Relaxed structures: P4/nmm LaCuOSe(101) on Pna21 CdP2(100)

3 cells of LaCuOSe(101) on 4 of CdP2(100), with [1-1-1] along [001]; the film is strained by +0.4% and −4.8% in the plane and +1.9% along its normal. The learned potential PET-MAD placed the film on the substrate, for up to three pairs of terminations. DFT then relaxed up to 6 Å on each side of the interface, with the rest of the substrate held and the rest of the film rigid, and the same atoms of each slab alone.

The interface (32 Cd, 30 Cu, 30 La, 30 O, 64 P and 30 Se atoms), relaxed in r2SCAN+rVV10:
216
Lattice="-10.3401 0 0 -5.1701 -10.8047 0 0 0 50.4" pbc="T T F"
P -10.988 -8.306 6.66
P -5.818 -8.306 6.66
P -10.988 -2.904 6.66
P -5.818 -2.904 6.66
Cd -12.715 -10.16 6.945
Cd -7.545 -10.16 6.945
Cd -7.545 -4.758 6.945
Cd -2.375 -4.758 6.945
P -12.099 -6.962 7.952
P -6.929 -6.962 7.952
P -6.929 -1.56 7.952
P -1.759 -1.56 7.952
P -9.63 -9.308 8.104
P -4.46 -9.308 8.104
P -9.63 -3.906 8.104
P -4.46 -3.906 8.104
P -13.722 -7.787 9.211
P -8.552 -7.787 9.211
P -8.552 -2.385 9.211
P -3.382 -2.385 9.211
Cd -10.326 -5.96 9.551
Cd -5.156 -5.96 9.551
Cd -10.326 -0.557 9.551
Cd -5.156 -0.557 9.551
Cd -12.922 -8.645 11.444
Cd -7.752 -8.645 11.444
Cd -7.752 -3.242 11.444
Cd -2.582 -3.242 11.444
P -11.135 -10.487 11.779
P -5.965 -10.487 11.779
P -11.135 -5.085 11.779
P -5.965 -5.085 11.779
P -12.153 -6.628 12.903
P -6.983 -6.628 12.903
P -6.983 -1.226 12.903
P -1.813 -1.226 12.903
P -14.738 -9.579 13.027
P -9.568 -9.579 13.027
P -9.568 -4.176 13.027
P -4.398 -4.176 13.027
P -8.55 -5.72 14.151
P -3.38 -5.72 14.151
P -8.55 -0.318 14.151
P -3.38 -0.318 14.151
Cd -10.337 -7.562 14.486
Cd -5.167 -7.562 14.486
Cd -10.337 -2.16 14.486
Cd -5.167 -2.16 14.486
Cd -12.922 -10.264 16.404
Cd -7.752 -10.264 16.404
Cd -7.752 -4.861 16.404
Cd -2.582 -4.861 16.404
P -11.135 -8.421 16.739
P -5.965 -8.421 16.739
P -11.135 -3.019 16.739
P -5.965 -3.019 16.739
P -12.153 -6.878 17.863
P -6.983 -6.878 17.863
P -6.983 -1.475 17.863
P -1.813 -1.475 17.863
P -14.738 -9.33 17.987
P -9.568 -9.33 17.987
P -9.568 -3.927 17.987
P -4.398 -3.927 17.987
P -13.72 -7.786 19.111
P -8.55 -7.786 19.111
P -8.55 -2.384 19.111
P -3.38 -2.384 19.111
Cd -10.337 -5.944 19.445
Cd -5.167 -5.944 19.445
Cd -10.337 -0.541 19.445
Cd -5.167 -0.541 19.445
Cd -2.428 -3.281 21.302
Cd -7.733 -8.687 21.353
Cd -13.026 -8.53 21.432
Cd -7.884 -3.318 21.36
P -11.267 -10.394 21.555
P -6.064 -5.121 21.611
P -5.929 -10.515 21.767
P -10.992 -5.104 21.796
P -7.218 -1.121 22.586
P -4.403 -4.21 22.735
P -9.623 -9.66 22.833
P -7.024 -6.631 22.823
P -12.08 -6.631 22.9
P -1.786 -1.291 22.863
P -14.776 -9.529 23.078
P -9.531 -4.142 23.154
Cd -5.436 -2.229 23.921
P -3.382 -5.618 23.967
P -3.429 -0.349 23.989
P -8.336 -0.11 24.173
Cd -9.941 -7.586 24.345
P -8.347 -5.622 24.273
Cd -5.226 -7.464 24.452
Cd -10.268 -2.03 24.57
Cu -7.34 -4.914 26.134
La -10.481 -10.531 26.241
La -3.346 -3.276 26.276
Cu -8.501 -1.005 26.286
O -10.577 -8.231 26.389
La -12.48 -6.922 26.357
Se -6.601 -2.564 26.569
O -12.124 -4.771 26.793
O -3.665 -1.14 26.858
Se -5.215 -6.007 27.016
Cu -5.21 -8.377 27.107
Se -13.59 -9.66 27.446
Cu -8.835 -3.232 27.374
Se -10.745 -1.879 27.429
Se -7.336 -9.137 27.79
Se -8.934 -5.509 27.998
O -10.399 -10.384 28.522
Cu -5.309 -10.568 28.604
O -12.068 -6.845 28.594
Cu -6.942 -6.849 28.625
O -3.405 -3.275 28.566
La -10.161 -8.125 29.023
La -11.78 -4.542 29.079
La -3.284 -0.946 29.068
La -13.84 -7.629 29.944
La -5.204 -4.044 29.885
La -6.975 -0.403 29.907
Cu -6.775 -9.023 30.184
O -11.935 -8.945 30.43
Cu -8.396 -5.459 30.361
O -3.332 -5.347 30.402
Cu -10.154 -1.816 30.441
O -5.103 -1.765 30.361
Se -15.129 -10.304 31.018
Se -8.214 -3.1 31.005
Se -6.422 -6.734 31.094
Se -8.758 -9.738 31.612
Se -10.481 -6.137 31.612
Se -1.864 -2.535 31.612
O -13.6 -7.487 32.261
Cu -8.474 -7.407 32.329
O -4.983 -3.886 32.261
Cu -10.197 -3.805 32.329
O -6.706 -0.284 32.261
Cu -1.581 -0.204 32.329
La -11.723 -8.806 32.776
La -3.107 -5.205 32.776
La -4.83 -1.603 32.776
La -5.018 -8.273 33.624
La -6.742 -4.672 33.624
La -8.465 -1.07 33.624
Cu -8.267 -9.663 34.069
O -13.482 -9.592 34.142
Cu -9.99 -6.061 34.069
O -4.865 -5.99 34.142
Cu -1.373 -2.459 34.069
O -6.588 -2.389 34.142
Se -7.984 -7.335 34.789
Se -9.708 -3.733 34.789
Se -1.091 -0.131 34.789
Se -10.274 -10.372 35.352
Se -11.997 -6.771 35.352
Se -3.38 -3.169 35.352
O -4.776 -8.121 36
O -6.499 -4.519 36
O -8.223 -0.918 36
Cu -9.99 -8.041 36.068
Cu -11.714 -4.439 36.068
Cu -3.097 -0.837 36.068
La -13.239 -9.44 36.516
La -4.623 -5.838 36.516
La -6.346 -2.237 36.516
La -6.535 -8.907 37.364
La -8.258 -5.305 37.364
La -9.981 -1.704 37.364
Cu -9.783 -10.296 37.809
Cu -11.506 -6.695 37.809
Cu -2.89 -3.093 37.809
O -14.998 -10.226 37.882
O -6.381 -6.624 37.882
O -8.105 -3.022 37.882
Se -9.501 -7.968 38.529
Se -11.224 -4.367 38.529
Se -2.607 -0.765 38.529
Se -13.526 -7.397 39.079
Se -4.91 -3.796 39.079
Se -6.633 -0.194 39.079
O -6.305 -8.761 39.742
O -8.028 -5.159 39.742
O -9.751 -1.557 39.742
Cu -11.503 -8.661 39.851
Cu -2.886 -5.059 39.851
Cu -4.609 -1.458 39.851
La -14.755 -10.079 40.211
La -6.138 -6.477 40.211
La -7.861 -2.876 40.211
La -8.114 -9.56 41.097
La -9.838 -5.958 41.097
La -1.221 -2.357 41.097
Cu -12.971 -7.231 41.487
Cu -4.354 -3.63 41.487
Cu -6.077 -0.028 41.487
O -7.907 -7.271 41.593
O -9.63 -3.669 41.593
O -1.014 -0.068 41.593
Se -10.944 -8.548 42.283
Se -12.667 -4.946 42.283
Se -4.05 -1.345 42.283
Cu -13.058 -9.34 42.904
Cu -4.441 -5.738 42.904
Cu -6.164 -2.137 42.904
Se -4.671 -8.062 43.055
Se -6.395 -4.46 43.055
Se -8.118 -0.859 43.055
O -7.702 -9.384 43.524
O -9.426 -5.782 43.524
O -11.149 -2.181 43.524
La -5.971 -10.769 43.796
La -7.695 -7.167 43.796
La -9.418 -3.566 43.796

The strained slab of P4/nmm LaCuOSe(101) alone (30 Cu, 30 La, 30 O and 30 Se atoms), relaxed in r2SCAN+rVV10:
120
Lattice="-10.3401 0 0 -5.1701 -10.8047 0 0 0 30.72" pbc="T T F"
La -10.588 -10.578 6.604
La -12.312 -6.977 6.604
La -3.695 -3.375 6.604
O -10.566 -8.359 6.858
O -12.29 -4.757 6.858
O -3.673 -1.156 6.858
Se -13.591 -9.688 7.399
Se -4.975 -6.087 7.4
Se -6.698 -2.485 7.399
Cu -5.209 -8.413 7.538
Cu -6.933 -4.811 7.538
Cu -8.656 -1.21 7.538
Se -7.329 -9.171 8.146
Se -9.052 -5.57 8.146
Se -10.775 -1.968 8.147
O -10.354 -10.464 8.807
O -12.077 -6.863 8.807
O -3.46 -3.261 8.807
Cu -5.287 -10.499 8.954
Cu -7.008 -6.896 8.952
Cu -8.732 -3.296 8.953
La -10.149 -8.177 9.307
La -11.872 -4.576 9.307
La -3.255 -0.974 9.307
La -13.846 -7.656 10.21
La -5.229 -4.054 10.21
La -6.952 -0.453 10.21
Cu -6.745 -9.071 10.557
Cu -8.468 -5.47 10.556
Cu -10.192 -1.868 10.558
O -11.947 -8.973 10.679
O -3.33 -5.371 10.679
O -5.053 -1.769 10.679
Se -15.064 -10.335 11.367
Se -6.447 -6.733 11.367
Se -8.17 -3.131 11.367
Se -8.753 -9.761 11.901
Se -10.476 -6.159 11.901
Se -1.86 -2.558 11.901
O -13.595 -7.509 12.55
O -4.978 -3.908 12.55
O -6.702 -0.306 12.55
Cu -8.469 -7.429 12.618
Cu -10.193 -3.828 12.618
Cu -1.576 -0.226 12.618
La -11.719 -8.829 13.065
La -3.102 -5.227 13.065
La -4.825 -1.625 13.065
La -5.014 -8.296 13.914
La -6.737 -4.694 13.914
La -8.46 -1.092 13.914
Cu -8.262 -9.685 14.358
O -13.477 -9.614 14.431
Cu -9.986 -6.083 14.358
O -4.861 -6.013 14.431
Cu -1.369 -2.482 14.358
O -6.584 -2.411 14.431
Se -7.98 -7.357 15.078
Se -9.703 -3.755 15.078
Se -1.087 -0.154 15.078
Se -10.269 -10.395 15.641
Se -11.993 -6.793 15.641
Se -3.376 -3.191 15.641
O -4.771 -8.143 16.29
O -6.495 -4.542 16.29
O -8.218 -0.94 16.29
Cu -9.986 -8.063 16.358
Cu -11.709 -4.461 16.358
Cu -3.092 -0.86 16.358
La -13.235 -9.462 16.805
La -4.618 -5.861 16.805
La -6.341 -2.259 16.805
La -6.53 -8.929 17.654
La -8.253 -5.328 17.654
La -9.977 -1.726 17.654
Cu -9.779 -10.319 18.098
Cu -11.502 -6.717 18.098
Cu -2.885 -3.116 18.098
O -14.994 -10.248 18.171
O -6.377 -6.647 18.171
O -8.1 -3.045 18.171
Se -9.496 -7.991 18.818
Se -11.22 -4.389 18.818
Se -2.603 -0.788 18.818
Se -13.522 -7.42 19.368
Se -4.905 -3.818 19.368
Se -6.628 -0.217 19.368
O -6.3 -8.783 20.031
O -8.023 -5.181 20.031
O -9.747 -1.58 20.031
Cu -11.498 -8.683 20.141
Cu -2.881 -5.082 20.141
Cu -4.605 -1.48 20.141
La -14.75 -10.101 20.5
La -6.133 -6.5 20.5
La -7.857 -2.898 20.5
La -8.11 -9.582 21.387
La -9.833 -5.981 21.387
La -1.216 -2.379 21.387
Cu -12.966 -7.253 21.776
Cu -4.349 -3.652 21.776
Cu -6.073 -0.05 21.776
O -7.902 -7.293 21.883
O -9.626 -3.692 21.883
O -1.009 -0.09 21.883
Se -10.939 -8.57 22.573
Se -12.662 -4.968 22.573
Se -4.045 -1.367 22.573
Cu -13.053 -9.362 23.194
Cu -4.436 -5.761 23.194
Cu -6.16 -2.159 23.194
Se -4.667 -8.084 23.345
Se -6.39 -4.483 23.345
Se -8.114 -0.881 23.345
O -7.698 -9.406 23.813
O -9.421 -5.805 23.813
O -11.145 -2.203 23.813
La -5.967 -10.791 24.085
La -7.69 -7.19 24.085
La -9.413 -3.588 24.085

The interface (32 Cd, 30 Cu, 30 La, 30 O, 64 P and 30 Se atoms), relaxed in r2SCAN+rVV10:
216
Lattice="-10.3401 0 0 -5.1701 -10.8047 0 0 0 51.2" pbc="T T F"
P -10.988 -8.306 6.884
P -5.818 -8.306 6.884
P -10.988 -2.904 6.884
P -5.818 -2.904 6.884
Cd -12.715 -10.16 7.169
Cd -7.545 -10.16 7.169
Cd -7.545 -4.758 7.169
Cd -2.375 -4.758 7.169
P -12.099 -6.962 8.176
P -6.929 -6.962 8.176
P -6.929 -1.56 8.176
P -1.759 -1.56 8.176
P -9.63 -9.308 8.328
P -4.46 -9.308 8.328
P -9.63 -3.906 8.328
P -4.46 -3.906 8.328
P -13.722 -7.787 9.434
P -8.552 -7.787 9.434
P -8.552 -2.385 9.434
P -3.382 -2.385 9.434
Cd -10.326 -5.96 9.775
Cd -5.156 -5.96 9.775
Cd -10.326 -0.557 9.775
Cd -5.156 -0.557 9.775
Cd -12.922 -8.645 11.668
Cd -7.752 -8.645 11.668
Cd -7.752 -3.242 11.668
Cd -2.582 -3.242 11.668
P -11.135 -10.487 12.003
P -5.965 -10.487 12.003
P -11.135 -5.085 12.003
P -5.965 -5.085 12.003
P -12.153 -6.628 13.127
P -6.983 -6.628 13.127
P -6.983 -1.226 13.127
P -1.813 -1.226 13.127
P -14.738 -9.579 13.251
P -9.568 -9.579 13.251
P -9.568 -4.176 13.251
P -4.398 -4.176 13.251
P -8.55 -5.72 14.375
P -3.38 -5.72 14.375
P -8.55 -0.318 14.375
P -3.38 -0.318 14.375
Cd -10.337 -7.562 14.71
Cd -5.167 -7.562 14.71
Cd -10.337 -2.16 14.71
Cd -5.167 -2.16 14.71
Cd -12.922 -10.264 16.628
Cd -7.752 -10.264 16.628
Cd -7.752 -4.861 16.628
Cd -2.582 -4.861 16.628
P -11.135 -8.421 16.963
P -5.965 -8.421 16.963
P -11.135 -3.019 16.963
P -5.965 -3.019 16.963
P -12.153 -6.878 18.086
P -6.983 -6.878 18.086
P -6.983 -1.475 18.086
P -1.813 -1.475 18.086
P -14.738 -9.33 18.211
P -9.568 -9.33 18.211
P -9.568 -3.927 18.211
P -4.398 -3.927 18.211
P -13.72 -7.786 19.334
P -8.55 -7.786 19.334
P -8.55 -2.384 19.334
P -3.38 -2.384 19.334
Cd -10.337 -5.944 19.669
Cd -5.167 -5.944 19.669
Cd -10.337 -0.541 19.669
Cd -5.167 -0.541 19.669
Cd -2.509 -3.331 21.529
Cd -7.801 -8.689 21.587
Cd -12.882 -8.563 21.625
Cd -7.826 -3.222 21.584
P -6.095 -5.095 21.807
P -11.114 -10.461 21.909
P -5.951 -10.479 21.936
P -11.091 -5.152 21.999
P -7.152 -6.585 22.949
P -4.391 -4.309 22.967
P -7.089 -1.153 22.985
P -1.755 -1.262 23.05
P -14.716 -9.566 23.191
P -9.592 -9.559 23.227
P -12.077 -6.685 23.215
P -9.58 -4.131 23.226
P -3.546 -0.547 24.081
Cd -5.205 -7.471 24.343
P -3.363 -5.649 24.302
Cd -5.361 -2.419 24.301
P -8.575 -5.652 24.389
P -8.373 -0.119 24.415
Cd -10.101 -2.02 24.56
Cd -10.379 -7.644 25.082
Cu -7.016 -5.064 25.808
Se -3.066 -0.059 26.341
Se -6.624 -7.383 26.639
Se -5.414 -3.585 26.695
O -10.235 -1.642 26.781
Cu -8.881 -8.576 26.94
O -13.703 -8.566 26.953
O -11.967 -5.01 27.029
La -5.037 -10.031 27.211
La -3.499 -6.341 27.407
Cu -4.669 -1.418 27.352
La -1.722 -2.86 27.499
La -11.893 -9.382 28.189
La -10.179 -5.908 28.242
La -8.38 -2.354 28.226
O -8.549 -0.069 28.592
O -10.251 -3.607 28.748
O -12.073 -7.176 28.77
Cu -6.859 -7.313 29.048
Cu -5.24 -3.729 29.144
Cu -3.472 -0.095 29.149
Se -8.938 -8.572 29.465
Se -7.26 -4.99 29.588
Se -5.528 -1.311 29.573
Se -4.805 -8.063 30.045
Se -3.124 -4.402 30.032
Se -1.363 -0.807 29.961
O -12.116 -9.354 30.592
O -10.409 -5.75 30.631
O -8.643 -2.142 30.578
Cu -6.886 -9.285 30.761
Cu -5.2 -5.741 30.759
Cu -3.414 -2.092 30.79
La -13.951 -10.691 31.11
La -12.27 -7.086 31.172
La -10.508 -3.493 31.158
La -10.358 -10.144 32.027
La -8.634 -6.542 32.027
La -6.911 -2.941 32.027
O -10.511 -7.861 32.545
Cu -5.386 -7.932 32.472
O -8.788 -4.259 32.545
Cu -3.663 -4.33 32.472
O -7.064 -0.658 32.545
Cu -1.939 -0.729 32.472
Se -7.391 -9.205 33.192
Se -5.668 -5.604 33.192
Se -3.945 -2.002 33.192
Se -13.719 -8.641 33.755
Se -11.996 -5.04 33.755
Se -10.272 -1.438 33.755
O -10.6 -9.992 34.403
O -8.877 -6.39 34.403
O -7.154 -2.788 34.403
Cu -5.386 -9.911 34.471
Cu -3.662 -6.31 34.471
Cu -1.939 -2.708 34.471
La -10.753 -7.709 34.919
La -9.03 -4.107 34.919
La -7.307 -0.506 34.919
La -8.841 -10.778 35.767
La -7.118 -7.176 35.767
La -5.395 -3.575 35.767
Cu -14.21 -8.565 36.212
Cu -12.486 -4.964 36.212
Cu -10.763 -1.362 36.212
O -8.995 -8.495 36.285
O -7.271 -4.893 36.285
O -5.548 -1.292 36.285
Se -5.875 -9.839 36.932
Se -4.152 -6.237 36.932
Se -2.429 -2.636 36.932
Se -12.203 -9.275 37.495
Se -10.479 -5.673 37.495
Se -8.756 -2.072 37.495
O -9.084 -10.625 38.143
O -7.361 -7.024 38.143
O -5.637 -3.422 38.143
Cu -14.21 -10.545 38.211
Cu -12.486 -6.943 38.211
Cu -10.763 -3.342 38.211
La -9.237 -8.343 38.659
La -7.514 -4.741 38.659
La -5.79 -1.14 38.659
La -5.592 -7.807 39.485
La -3.869 -4.205 39.485
La -2.145 -0.604 39.485
Cu -12.697 -9.209 39.964
O -7.448 -9.143 40.035
Cu -10.973 -5.607 39.964
O -5.724 -5.542 40.035
Cu -9.25 -2.006 39.964
O -4.001 -1.94 40.035
Se -14.733 -10.464 40.666
Se -13.01 -6.862 40.666
Se -11.286 -3.261 40.666
Se -10.618 -9.917 41.127
Se -8.894 -6.316 41.127
Se -7.171 -2.714 41.127
O -5.865 -7.664 41.913
Cu -11.006 -7.562 41.86
O -4.142 -4.062 41.913
Cu -9.283 -3.961 41.86
O -2.418 -0.461 41.913
Cu -7.559 -0.359 41.86
La -7.701 -9.002 42.365
La -5.978 -5.401 42.365
La -4.254 -1.799 42.365
La -4.142 -8.471 43.296
La -2.418 -4.87 43.296
La -0.695 -1.268 43.296
Cu -11.439 -9.6 43.372
Cu -9.716 -5.998 43.372
Cu -7.992 -2.397 43.372
O -5.971 -9.803 43.731
O -4.248 -6.202 43.731
O -2.525 -2.6 43.731
Se -11.223 -7.493 44.371
Se -9.5 -3.892 44.371
Se -7.777 -0.29 44.371

The strained slab of P4/nmm LaCuOSe(101) alone (30 Cu, 30 La, 30 O and 30 Se atoms), relaxed in r2SCAN+rVV10:
120
Lattice="-10.3401 0 0 -5.1701 -10.8047 0 0 0 32" pbc="T T F"
Se -6.674 -7.38 6.986
Se -4.953 -3.779 6.986
Se -3.229 -0.177 6.986
O -13.599 -8.697 7.575
O -11.876 -5.096 7.575
O -10.152 -1.494 7.575
La -5.098 -10.03 7.995
Cu -8.13 -8.904 8.015
La -3.375 -6.428 7.995
Cu -6.408 -5.302 8.016
La -1.651 -2.826 7.995
Cu -4.684 -1.7 8.014
La -11.868 -9.497 8.956
La -10.145 -5.895 8.956
La -8.422 -2.294 8.956
O -11.993 -7.234 9.398
O -10.269 -3.632 9.398
O -8.546 -0.031 9.398
Cu -6.827 -7.353 9.48
Cu -5.103 -3.751 9.479
Cu -3.381 -0.15 9.48
Se -8.985 -8.585 10.237
Se -7.262 -4.983 10.238
Se -5.538 -1.382 10.237
Se -4.835 -8.022 10.678
Se -3.112 -4.42 10.678
Se -1.389 -0.819 10.678
O -12.135 -9.351 11.29
O -10.412 -5.75 11.29
O -8.689 -2.148 11.29
Cu -6.877 -9.266 11.379
Cu -5.154 -5.664 11.377
Cu -3.431 -2.063 11.379
La -13.992 -10.688 11.834
La -12.269 -7.087 11.834
La -10.546 -3.485 11.834
La -10.35 -10.155 12.683
La -8.627 -6.553 12.683
La -6.904 -2.951 12.683
Cu -5.378 -7.942 13.128
Cu -3.655 -4.341 13.128
Cu -1.932 -0.739 13.128
O -10.503 -7.872 13.2
O -8.78 -4.27 13.2
O -7.057 -0.669 13.2
Se -7.384 -9.216 13.848
Se -5.661 -5.614 13.848
Se -3.937 -2.013 13.848
Se -13.711 -8.652 14.411
Se -11.988 -5.05 14.411
Se -10.265 -1.449 14.411
O -10.593 -10.002 15.059
Cu -5.378 -9.922 15.127
O -8.869 -6.401 15.059
Cu -3.655 -6.32 15.127
O -7.146 -2.799 15.059
Cu -1.931 -2.719 15.127
La -10.746 -7.72 15.574
La -9.023 -4.118 15.574
La -7.299 -0.517 15.574
La -8.834 -10.788 16.423
La -7.111 -7.187 16.423
La -5.387 -3.585 16.423
Cu -14.202 -8.576 16.868
O -8.987 -8.505 16.94
Cu -12.479 -4.975 16.868
O -7.264 -4.904 16.94
Cu -10.755 -1.373 16.868
O -5.54 -1.302 16.94
Se -5.868 -9.85 17.587
Se -4.144 -6.248 17.587
Se -2.421 -2.647 17.587
Se -12.195 -9.286 18.151
Se -10.472 -5.684 18.151
Se -8.749 -2.083 18.151
O -9.076 -10.636 18.799
O -7.353 -7.034 18.799
O -5.63 -3.433 18.799
Cu -14.202 -10.556 18.867
Cu -12.479 -6.954 18.867
Cu -10.755 -3.353 18.867
La -9.23 -8.354 19.314
La -7.506 -4.752 19.314
La -5.783 -1.15 19.314
La -5.584 -7.817 20.141
La -3.861 -4.216 20.141
La -2.138 -0.614 20.141
Cu -12.689 -9.219 20.62
Cu -10.966 -5.618 20.62
Cu -9.243 -2.016 20.62
O -7.44 -9.154 20.691
O -5.717 -5.552 20.691
O -3.994 -1.951 20.691
Se -14.726 -10.475 21.322
Se -13.002 -6.873 21.322
Se -11.279 -3.272 21.322
Se -10.61 -9.928 21.782
Se -8.887 -6.327 21.782
Se -7.163 -2.725 21.782
Cu -10.999 -7.573 22.516
Cu -9.275 -3.971 22.516
Cu -7.552 -0.37 22.516
O -5.858 -7.675 22.569
O -4.134 -4.073 22.569
O -2.411 -0.471 22.569
La -7.694 -9.013 23.021
La -5.97 -5.411 23.021
La -4.247 -1.81 23.021
Cu -11.431 -9.61 24.028
La -4.134 -8.482 23.952
Cu -9.708 -6.009 24.028
La -2.411 -4.881 23.952
Cu -7.985 -2.407 24.028
La -0.688 -1.279 23.952
O -5.964 -9.814 24.387
O -4.241 -6.213 24.387
O -2.517 -2.611 24.387
Se -11.216 -7.504 25.027
Se -9.492 -3.902 25.027
Se -7.769 -0.301 25.027
